Relaxed structures: FePd2Cu

In FePd2Cu, every Pd atom was replaced by Ni, Zn, Ag or Au. Each began in the structure of FePd2Cu, and the atoms and the lattice relaxed within its symmetry.

FePd2Cu (P4/mmm), spin-polarized, relaxed in TM (VASP):
{"group": "P4/mmm", "cell": {"a": 2.73, "c": 7.107}, "sites": [["Cu", "1b", 0, 0, 0.5], ["Fe", "1a", 0, 0, 0], ["Pd", "2h", 0.5, 0.5, 0.2502]]}

FeNi2Cu (P4/mmm), spin-polarized, relaxed in PBEsol (our DFT code):
{"group": "P4/mmm", "cell": {"a": 2.492, "c": 6.934}, "sites": [["Cu", "1b", 0, 0, 0.5], ["Fe", "1a", 0, 0, 0], ["Ni", "2h", 0.5, 0.5, 0.2455]]}

FeNi2Cu (P4/mmm), spin-polarized, relaxed in r2SCAN+rVV10 (our DFT code):
{"group": "P4/mmm", "cell": {"a": 2.515, "c": 6.918}, "sites": [["Cu", "1b", 0, 0, 0.5], ["Fe", "1a", 0, 0, 0], ["Ni", "2h", 0.5, 0.5, 0.2491]]}

FeNi2Cu (P4/mmm), spin-polarized, relaxed in TM (VASP):
{"group": "P4/mmm", "cell": {"a": 2.504, "c": 6.932}, "sites": [["Cu", "1b", 0, 0, 0.5], ["Fe", "1a", 0, 0, 0], ["Ni", "2h", 0.5, 0.5, 0.2473]]}

FeZn2Cu (P4/mmm), spin-polarized, relaxed in r2SCAN (our DFT code):
{"group": "P4/mmm", "cell": {"a": 2.622, "c": 7.294}, "sites": [["Cu", "1b", 0, 0, 0.5], ["Fe", "1a", 0, 0, 0], ["Zn", "2h", 0.5, 0.5, 0.2547]]}

FeZn2Cu (P4/mmm), spin-polarized, relaxed in PBEsol (our DFT code):
{"group": "P4/mmm", "cell": {"a": 2.556, "c": 7.4}, "sites": [["Cu", "1b", 0, 0, 0.5], ["Fe", "1a", 0, 0, 0], ["Zn", "2h", 0.5, 0.5, 0.2477]]}

FeZn2Cu (P4/mmm), spin-polarized, relaxed in r2SCAN+rVV10 (our DFT code):
{"group": "P4/mmm", "cell": {"a": 2.611, "c": 7.26}, "sites": [["Cu", "1b", 0, 0, 0.5], ["Fe", "1a", 0, 0, 0], ["Zn", "2h", 0.5, 0.5, 0.2548]]}

FeZn2Cu (P4/mmm), spin-polarized, relaxed in TM (VASP):
{"group": "P4/mmm", "cell": {"a": 2.556, "c": 7.439}, "sites": [["Cu", "1b", 0, 0, 0.5], ["Fe", "1a", 0, 0, 0], ["Zn", "2h", 0.5, 0.5, 0.2498]]}

FeZn2Cu (P4/mmm), spin-polarized, relaxed in HSE06 (our DFT code):
{"group": "P4/mmm", "cell": {"a": 2.661, "c": 7.489}, "sites": [["Cu", "1b", 0, 0, 0.5], ["Fe", "1a", 0, 0, 0], ["Zn", "2h", 0.5, 0.5, 0.2568]]}

FeAg2Cu (P4/mmm), spin-polarized, unstable to distortion according to a learned potential, relaxed in PBEsol (our DFT code):
{"group": "P4/mmm", "cell": {"a": 2.713, "c": 7.68}, "sites": [["Ag", "2h", 0.5, 0.5, 0.2543], ["Cu", "1b", 0, 0, 0.5], ["Fe", "1a", 0, 0, 0]]}

FeAg2Cu (P4/mmm), spin-polarized, unstable to distortion according to a learned potential, relaxed in r2SCAN+rVV10 (our DFT code):
{"group": "P4/mmm", "cell": {"a": 2.731, "c": 7.768}, "sites": [["Ag", "2h", 0.5, 0.5, 0.2575], ["Cu", "1b", 0, 0, 0.5], ["Fe", "1a", 0, 0, 0]]}

FeAg2Cu (P4/mmm), spin-polarized, unstable to distortion according to a learned potential, relaxed in TM (VASP):
{"group": "P4/mmm", "cell": {"a": 2.722, "c": 7.695}, "sites": [["Ag", "2h", 0.5, 0.5, 0.2557], ["Cu", "1b", 0, 0, 0.5], ["Fe", "1a", 0, 0, 0]]}

FeAg2Cu (P4/mmm), spin-polarized, unstable to distortion according to a learned potential, relaxed in HSE06 (our DFT code):
{"group": "P4/mmm", "cell": {"a": 2.786, "c": 7.985}, "sites": [["Ag", "2h", 0.5, 0.5, 0.2584], ["Cu", "1b", 0, 0, 0.5], ["Fe", "1a", 0, 0, 0]]}

FeAu2Cu (P4/mmm), spin-polarized, unstable to distortion according to a learned potential, relaxed in PBEsol (our DFT code):
{"group": "P4/mmm", "cell": {"a": 2.793, "c": 7.341}, "sites": [["Au", "2h", 0.5, 0.5, 0.2517], ["Cu", "1b", 0, 0, 0.5], ["Fe", "1a", 0, 0, 0]]}

FeAu2Cu (P4/mmm), spin-polarized, unstable to distortion according to a learned potential, relaxed in r2SCAN+rVV10 (our DFT code):
{"group": "P4/mmm", "cell": {"a": 2.828, "c": 7.31}, "sites": [["Au", "2h", 0.5, 0.5, 0.2548], ["Cu", "1b", 0, 0, 0.5], ["Fe", "1a", 0, 0, 0]]}

FeAu2Cu (P4/mmm), spin-polarized, unstable to distortion according to a learned potential, relaxed in TM (VASP):
{"group": "P4/mmm", "cell": {"a": 2.796, "c": 7.365}, "sites": [["Au", "2h", 0.5, 0.5, 0.2532], ["Cu", "1b", 0, 0, 0.5], ["Fe", "1a", 0, 0, 0]]}

FeAu2Cu (P4/mmm), spin-polarized, unstable to distortion according to a learned potential, relaxed in HSE06 (our DFT code):
{"group": "P4/mmm", "cell": {"a": 2.841, "c": 7.599}, "sites": [["Au", "2h", 0.5, 0.5, 0.2553], ["Cu", "1b", 0, 0, 0.5], ["Fe", "1a", 0, 0, 0]]}

FeNi2Cu (P4/mmm), held on the lattice of FePd2Cu, spin-polarized, relaxed in r2SCAN (our DFT code):
{"group": "P4/mmm", "cell": {"a": 2.765, "c": 7.071}, "sites": [["Cu", "1b", 0, 0, 0.5], ["Fe", "1a", 0, 0, 0], ["Ni", "2h", 0.5, 0.5, 0.2349]]}

FeNi2Cu (P4/mmm), held on the lattice of FePd2Cu, spin-polarized, relaxed in PBEsol (our DFT code):
{"group": "P4/mmm", "cell": {"a": 2.721, "c": 7.093}, "sites": [["Cu", "1b", 0, 0, 0.5], ["Fe", "1a", 0, 0, 0], ["Ni", "2h", 0.5, 0.5, 0.239]]}

FeNi2Cu (P4/mmm), held on the lattice of FePd2Cu, spin-polarized, relaxed in r2SCAN+rVV10 (our DFT code):
{"group": "P4/mmm", "cell": {"a": 2.754, "c": 7.043}, "sites": [["Cu", "1b", 0, 0, 0.5], ["Fe", "1a", 0, 0, 0], ["Ni", "2h", 0.5, 0.5, 0.2363]]}

FeNi2Cu (P4/mmm), held on the lattice of FePd2Cu, spin-polarized, relaxed in TM (VASP):
{"group": "P4/mmm", "cell": {"a": 2.73, "c": 7.108}, "sites": [["Cu", "1b", 0, 0, 0.5], ["Fe", "1a", 0, 0, 0], ["Ni", "2h", 0.5, 0.5, 0.2408]]}

FeNi2Cu (P4/mmm), held on the lattice of FePd2Cu, spin-polarized, relaxed in HSE06 (our DFT code):
{"group": "P4/mmm", "cell": {"a": 2.847, "c": 6.942}, "sites": [["Cu", "1b", 0, 0, 0.5], ["Fe", "1a", 0, 0, 0], ["Ni", "2h", 0.5, 0.5, 0.2264]]}
